Relaxed point defects in Sr2MnP3O11 (P21/c)

Each is one defect in a periodic cell, named by the atoms that it adds and removes. Nearby atoms may have rearranged, and its site needn't be the most stable one. Unless it was free, the lattice is the bulk crystal's, which may come from another functional.

One Mn vacancy (Mn7O88P24Sr16, net moment 25 μB), relaxed in r2SCAN+U:
135
Lattice="6.6679 -6.8493 0.0106 6.6679 6.8493 0.0106 -3.1158 0 18.8682" pbc="T T T"
O 2.737 -1.789 0.644
O 9.209 -1.747 0.59
O 5.305 -0.007 0.64
O 11.986 0.04 0.592
P 11.048 1.325 0.85
P 4.384 1.28 0.862
O 6.424 -2.184 0.969
O 6.471 4.731 0.958
Sr 7.657 -4.452 1.408
Sr 7.672 2.498 1.373
O 9.737 0.824 1.499
O 3.098 0.831 1.597
O 5.118 2.329 1.624
O 5.12 -4.549 1.693
P 5.996 5.93 1.736
P 5.994 -0.974 1.758
Mn 9.328 -0.912 2.335
O 0.466 -0.125 2.349
Mn 2.673 -0.886 2.365
O 7.158 -0.19 2.357
O 4.87 -1.242 2.749
O 11.515 -1.224 2.699
O 8.996 -2.717 3.062
O 2.284 -2.642 3.063
O 7.336 2.496 3.825
O 7.385 -4.442 3.886
O 9.3 -0.155 4.091
O 2.552 -0.107 4.106
P 8.137 -3.181 4.302
P 8.096 3.727 4.299
Sr 4.884 -3.18 4.354
Sr 4.862 3.712 4.351
O 4.625 1.316 4.576
O 4.671 -5.573 4.668
O 7.142 -2.137 4.713
O 7.126 4.763 4.799
Sr 6.903 0.229 5.053
P 3.657 0.301 5.116
P 10.342 0.256 5.17
O 2.525 -3.478 5.332
Sr 0.265 0.266 5.255
O 2.555 3.36 5.359
O 4.412 -0.925 5.619
O 11.077 -0.934 5.774
O 9.421 0.832 6.321
O 2.822 0.837 6.35
O 6.845 2.273 6.639
O 7.302 -4.547 6.949
O 4.949 -3.534 6.994
Mn 8.995 2.574 7.029
Mn 2.556 2.613 7.12
O 4.484 3.048 7.058
O 6.768 -1.118 7.321
P 5.758 2.425 7.693
P 6.053 -4.163 7.823
O 1.953 -2.555 7.837
O 8.877 -2.525 7.843
O -0.039 -0.997 7.796
Sr 4.239 -1.016 8.067
P 7.569 -1.819 8.379
Sr 10.641 -0.561 8.378
O 5.486 1.191 8.49
O 5.578 -5.333 8.638
P 0.663 -2.068 8.556
O 9.116 1.713 8.725
O 2.776 1.752 8.749
O 6.357 3.511 8.729
O 6.621 -3.065 8.855
O 7.992 -0.978 9.537
O 3.7 -3.362 9.908
O 1.045 -1.675 10
P 9.493 2.166 10.145
O 3.874 3.514 10.134
P 2.958 2.159 10.272
O 4.899 -1.327 10.52
O 4.992 5.686 10.487
Sr 6.356 0.721 10.83
O 10.24 1.105 10.861
O 1.628 2.452 10.857
O 8.224 2.63 10.898
O 3.802 1.136 10.973
Sr -0.472 1.298 11.064
P 4.251 -2.504 11.179
P 4.662 4.413 11.206
O 5.991 3.631 11.554
Mn 1.078 -2.548 11.721
O 2.938 -2.083 11.927
O 5.079 -3.42 12.01
O 3.873 4.491 12.469
O 0.647 -0.854 12.585
O 7.517 -0.573 12.649
O 5.69 0.989 13.275
O -1.027 0.801 13.39
O 7.688 3.478 13.43
O 7.529 -3.613 13.623
Sr 3.335 -0.21 13.642
Sr 9.815 -0.372 13.758
P 6.543 -0.204 13.752
P -0.162 -0.352 13.873
O 3.042 -4.761 14.108
O 5.56 -1.263 14.219
O 3.047 2.054 14.17
Sr 5.215 3.149 14.381
P 2.076 -3.691 14.527
Sr 5.332 -3.641 14.544
O -0.992 -1.391 14.543
P 1.986 3.058 14.565
O 0.996 0.152 14.811
O 7.518 0.213 14.924
O 2.832 -2.441 14.976
O 2.701 4.335 15.046
O 7.845 2.741 15.772
O 1.326 2.565 15.985
O 5.163 1.266 16.185
O -0.986 1.21 16.29
O 10.025 0.11 16.422
O 2.824 0.278 16.63
Mn 0.914 0.865 16.561
Mn 7.366 1.028 16.562
P 4.407 -5.956 17.151
O 5.035 -2.235 17.204
P 4.063 1.029 17.198
O 0.493 -0.876 17.342
O 7.036 -0.687 17.415
O 5.125 4.463 17.36
Sr 2.518 -2.544 17.491
Sr 2.556 4.516 17.461
O 3.898 -4.723 17.849
O 3.647 2.227 17.991
P -0.777 -1.355 18.094
P 5.74 -1.232 18.05
O -1.682 -0.04 18.327
O 4.743 0.023 18.286
O 0.862 1.694 18.303
O 7.606 1.883 18.316
